Relaxed structures from a DFT study of gaseous CH2FO; name: fluoromethoxy radical

They can include metastable forms and fragments. An ion may have rearranged or come apart. Learned potentials proposed many of the starting structures.

The neutral form of the molecule with SMILES FC[O] (1 C, 1 F, 2 H and 1 O atoms, doublet), relaxed in ωB97X-D3(BJ):
5
pbc="F F F"
F 1.234 0.551 0.013
C -0.023 -0.029 0.001
O -1.021 0.819 -0.118
H -0.138 -0.595 0.945
H -0.052 -0.746 -0.841

The cation of the molecule with SMILES FC[O] (1 C, 1 F, 2 H and 1 O atoms, charge +1, singlet), relaxed in ωB97X-D3(BJ):
5
pbc="F F F"
F 1.31 0.208 0.069
C 0.112 -0.024 0.382
O -0.785 -0.076 -0.477
H -0.132 -0.181 1.436
H -0.504 0.073 -1.41

The anion of the molecule with SMILES FC[O] (1 C, 1 F, 2 H and 1 O atoms, charge -1, singlet), relaxed in ωB97X-D3(BJ):
5
pbc="F F F"
F 1.289 0.534 -0.355
C -0.163 -0.042 0.048
O -0.974 0.843 0.432
H 0.209 -0.782 0.801
H -0.361 -0.554 -0.927
